Relaxed structures: Fm-3m Au(100) on P-3m1 La2O2Se(01-11)

8 cells of Au(100) on 2 of La2O2Se(01-11), with [001] along [2-1-10]; the film is strained by −0.9% and −3.0% in the plane and +3.1% along its normal. The learned potential PET-MAD placed the film on the substrate, for up to three pairs of terminations. DFT then relaxed up to 6 Å on each side of the interface, with the rest of the substrate held and the rest of the film rigid, and the same atoms of each slab alone.

The interface (Au48La24O24Se12), relaxed in r2SCAN+rVV10:
108
Lattice="4.074 0 0 0 15.9508 0 0 0 43.2" pbc="T T F"
O 4.071 3.3 6.619
O 2.034 11.276 6.619
La 2.031 2.239 7.143
Se 2.035 7.755 7.103
La 4.068 10.214 7.143
Se 4.072 15.73 7.103
La 4.072 5.404 7.529
La 2.035 13.379 7.529
O 2.037 4.385 8.297
O 4.074 12.36 8.297
O 2.035 1.717 9.486
O 4.072 9.692 9.486
La 4.07 0.635 10.239
La 2.033 8.611 10.239
Se 4.072 6.25 10.434
Se 2.035 14.226 10.434
La 2.036 3.863 10.601
La 4.073 11.839 10.601
O 0 2.789 11.324
O 2.037 10.765 11.324
O 0 0.161 12.651
O 2.037 8.137 12.651
La 0 7.051 13.427
La 2.037 15.027 13.427
Se 2.037 4.683 13.57
Se 0 12.658 13.57
La 0 2.314 13.713
La 2.037 10.289 13.713
O 2.037 1.228 14.489
O 0 9.204 14.489
O 0 6.576 15.815
O 2.037 14.551 15.815
La 2.037 5.49 16.591
La 0 13.466 16.591
Se 0 3.122 16.734
Se 2.037 11.097 16.734
La 2.037 0.753 16.877
La 0 8.728 16.877
O 2.037 7.643 17.653
O 0 15.618 17.653
O 2.031 5.027 18.98
O 4.069 13.003 18.959
La 2.032 11.908 19.72
La 4.067 3.934 19.758
Se 2.03 1.566 19.941
Se 4.069 9.526 19.881
La 2.03 7.181 20.041
La 4.069 15.145 20.046
O 4.067 6.132 20.807
O 2.031 14.105 20.77
O 2.031 11.373 21.998
O 4.057 3.426 22.082
La 4.068 10.406 22.834
La 2.022 2.46 22.935
La 2.032 13.565 23.134
La 4.055 5.641 23.173
Se 4.06 0.062 23.271
Se 2.029 8.081 23.265
O 4.068 12.567 23.503
O 2.016 4.662 23.619
Au 1.895 9.322 25.745
Au 3.941 15.252 25.847
Au 1.908 1.322 25.994
Au 3.948 3.235 25.986
Au 1.906 5.25 26.016
Au 3.94 7.29 26.01
Au 3.931 11.282 26.015
Au 1.899 13.245 26.207
Au 3.937 9.251 28.035
Au 3.936 1.276 28.113
Au 1.902 3.275 28.118
Au 3.942 5.283 28.073
Au 1.899 7.289 28.054
Au 1.896 11.174 28.084
Au 1.9 15.299 28.081
Au 3.933 13.297 28.156
Au 1.894 1.295 30.217
Au 3.933 3.304 30.208
Au 1.897 5.298 30.194
Au 3.931 7.28 30.191
Au 1.895 9.243 30.198
Au 3.931 11.244 30.192
Au 1.893 13.235 30.203
Au 3.932 15.249 30.232
Au 3.929 1.29 32.324
Au 1.892 3.284 32.324
Au 3.929 5.278 32.324
Au 1.892 7.272 32.324
Au 3.929 9.266 32.324
Au 1.892 11.259 32.324
Au 3.929 13.253 32.324
Au 1.892 15.247 32.324
Au 1.885 1.285 34.457
Au 3.922 3.279 34.457
Au 1.885 5.273 34.457
Au 3.922 7.267 34.457
Au 1.885 9.26 34.457
Au 3.922 11.254 34.457
Au 1.885 13.248 34.457
Au 3.922 15.242 34.457
Au 3.923 1.285 36.578
Au 1.886 3.279 36.578
Au 3.923 5.273 36.578
Au 1.886 7.267 36.578
Au 3.923 9.26 36.578
Au 1.886 11.254 36.578
Au 3.923 13.248 36.578
Au 1.886 15.242 36.578

The strained slab of Fm-3m Au(100) alone (Au48), relaxed in r2SCAN+rVV10:
48
Lattice="4.074 0 0 0 15.9508 0 0 0 24" pbc="T T F"
Au 1.876 1.297 6.759
Au 3.913 3.291 6.759
Au 1.876 5.285 6.759
Au 3.913 7.279 6.759
Au 1.876 9.273 6.759
Au 3.913 11.267 6.759
Au 1.876 13.261 6.759
Au 3.913 15.254 6.759
Au 3.913 1.298 8.84
Au 1.876 3.292 8.84
Au 3.913 5.285 8.84
Au 1.876 7.279 8.84
Au 3.913 9.273 8.84
Au 1.876 11.267 8.84
Au 3.913 13.261 8.84
Au 1.876 15.255 8.84
Au 1.877 1.298 10.941
Au 3.914 3.292 10.941
Au 1.877 5.286 10.941
Au 3.914 7.28 10.941
Au 1.877 9.274 10.941
Au 3.914 11.267 10.941
Au 1.877 13.261 10.941
Au 3.914 15.255 10.941
Au 3.915 1.298 13.059
Au 1.878 3.292 13.059
Au 3.915 5.286 13.059
Au 1.878 7.28 13.059
Au 3.915 9.274 13.059
Au 1.878 11.268 13.059
Au 3.915 13.262 13.059
Au 1.878 15.255 13.059
Au 1.871 1.293 15.192
Au 3.908 3.287 15.192
Au 1.871 5.281 15.192
Au 3.908 7.275 15.192
Au 1.871 9.269 15.192
Au 3.908 11.262 15.192
Au 1.871 13.256 15.192
Au 3.908 15.25 15.192
Au 3.909 1.293 17.313
Au 1.872 3.287 17.313
Au 3.909 5.281 17.313
Au 1.872 7.275 17.313
Au 3.909 9.269 17.313
Au 1.872 11.262 17.313
Au 3.909 13.256 17.313
Au 1.872 15.25 17.313
